Relaxed structures: Sr2PAt

In Sr2PAt, a fraction x of the P atoms was replaced by As. Every composition used one cell of 12 atoms with 3 of these sites, and the atoms and the lattice relaxed.

Sr2PAt (R-3m), relaxed in r2SCAN (VASP):
{"group": "R-3m", "cell": {"a": 4.56, "c": 24.049}, "sites": [["At", "3b", 0, 0, 0.5], ["P", "3a", 0, 0, 0], ["Sr", "6c", 0, 0, 0.2704]]}

Sr2PAt (R-3m), relaxed in PBEsol (VASP):
{"group": "R-3m", "cell": {"a": 4.494, "c": 23.725}, "sites": [["At", "3b", 0, 0, 0.5], ["P", "3a", 0, 0, 0], ["Sr", "6c", 0, 0, 0.2698]]}

Sr2PAt (R-3m), relaxed in BEEF-vdW (VASP):
{"group": "R-3m", "cell": {"a": 4.585, "c": 24.453}, "sites": [["At", "3b", 0, 0, 0.5], ["P", "3a", 0, 0, 0], ["Sr", "6c", 0, 0, 0.2713]]}

Sr2PAt (started in R-3m), relaxed in LAK (VASP):
{"group": "C2/m", "cell": {"a": 7.945, "b": 4.586, "c": 8.504, "beta": 108.12}, "sites": [["At", "2d", 0, 0.5, 0.5], ["P", "2a", 0, 0, 0], ["Sr", "4i", 0.2289, 0.5, 0.1871]]}

Sr2PAt (started in R-3m), relaxed in HSE06 (VASP):
{"group": "C2/m", "cell": {"a": 7.884, "b": 4.551, "c": 8.44, "beta": 108.15}, "sites": [["At", "2d", 0, 0.5, 0.5], ["P", "2a", 0, 0, 0], ["Sr", "4i", 0.2294, 0.5, 0.1881]]}

Sr6AsP2At3 (C2/m), relaxed in PBEsol (VASP):
{"group": "C2/m", "cell": {"a": 7.835, "b": 13.571, "c": 8.329, "beta": 108.27}, "sites": [["As", "2a", 0, 0, 0], ["At", "2d", 0, 0.5, 0.5], ["At", "4h", 0, 0.1657, 0.5], ["P", "4g", 0, 0.3333, 0], ["Sr", "4i", 0.2256, 0.5, 0.1917], ["Sr", "8j", 0.2332, 0.1692, 0.1921]]}

Sr6AsP2At3 (C2/m), relaxed in BEEF-vdW (VASP):
{"group": "C2/m", "cell": {"a": 7.999, "b": 13.855, "c": 8.582, "beta": 108.1}, "sites": [["As", "2a", 0, 0, 0], ["At", "2d", 0, 0.5, 0.5], ["At", "4h", 0, 0.1661, 0.5], ["P", "4g", 0, 0.3333, 0], ["Sr", "4i", 0.2236, 0.5, 0.1874], ["Sr", "8j", 0.232, 0.1695, 0.1877]]}

Sr6AsP2At3 (C2/m), relaxed in LAK (VASP):
{"group": "C2/m", "cell": {"a": 8.002, "b": 13.857, "c": 8.516, "beta": 108.24}, "sites": [["As", "2a", 0, 0, 0], ["At", "2d", 0, 0.5, 0.5], ["At", "4h", 0, 0.166, 0.5], ["P", "4g", 0, 0.3333, 0], ["Sr", "4i", 0.2241, 0.5, 0.1884], ["Sr", "8j", 0.2322, 0.1694, 0.1886]]}

Sr6AsP2At3 (C2/m), relaxed in HSE06 (VASP):
{"group": "C2/m", "cell": {"a": 7.935, "b": 13.743, "c": 8.45, "beta": 108.25}, "sites": [["As", "2a", 0, 0, 0], ["At", "2d", 0, 0.5, 0.5], ["At", "4h", 0, 0.1661, 0.5], ["P", "4g", 0, 0.3333, 0], ["Sr", "4i", 0.2249, 0.5, 0.1893], ["Sr", "8j", 0.2323, 0.1691, 0.1895]]}

Sr6As2PAt3 (C2/m), relaxed in PBEsol (VASP):
{"group": "C2/m", "cell": {"a": 7.887, "b": 13.66, "c": 8.335, "beta": 108.39}, "sites": [["As", "4g", 0, 0.1666, 0], ["At", "2c", 0, 0, 0.5], ["At", "4h", 0, 0.3324, 0.5], ["P", "2b", 0, 0.5, 0], ["Sr", "4i", 0.2362, 0, 0.1938], ["Sr", "8j", 0.2286, 0.3358, 0.1934]]}

Sr6As2PAt3 (C2/m), relaxed in HSE06 (VASP):
{"group": "C2/m", "cell": {"a": 7.988, "b": 13.833, "c": 8.459, "beta": 108.35}, "sites": [["As", "4g", 0, 0.1667, 0], ["At", "2c", 0, 0, 0.5], ["At", "4h", 0, 0.3329, 0.5], ["P", "2b", 0, 0.5, 0], ["Sr", "4i", 0.2352, 0, 0.191], ["Sr", "8j", 0.2278, 0.3358, 0.1908]]}

Sr2AsAt (R-3m), relaxed in r2SCAN (VASP):
{"group": "R-3m", "cell": {"a": 4.645, "c": 24.083}, "sites": [["As", "3a", 0, 0, 0], ["At", "3b", 0, 0, 0.5], ["Sr", "6c", 0, 0, 0.269]]}

Sr2AsAt (R-3m), relaxed in PBEsol (VASP):
{"group": "R-3m", "cell": {"a": 4.583, "c": 23.723}, "sites": [["As", "3a", 0, 0, 0], ["At", "3b", 0, 0, 0.5], ["Sr", "6c", 0, 0, 0.2683]]}

Sr2AsAt (started in R-3m), relaxed in HSE06 (VASP):
{"group": "C2/m", "cell": {"a": 8.04, "b": 4.641, "c": 8.467, "beta": 108.46}, "sites": [["As", "2a", 0, 0, 0], ["At", "2d", 0, 0.5, 0.5], ["Sr", "4i", 0.2308, 0.5, 0.1923]]}
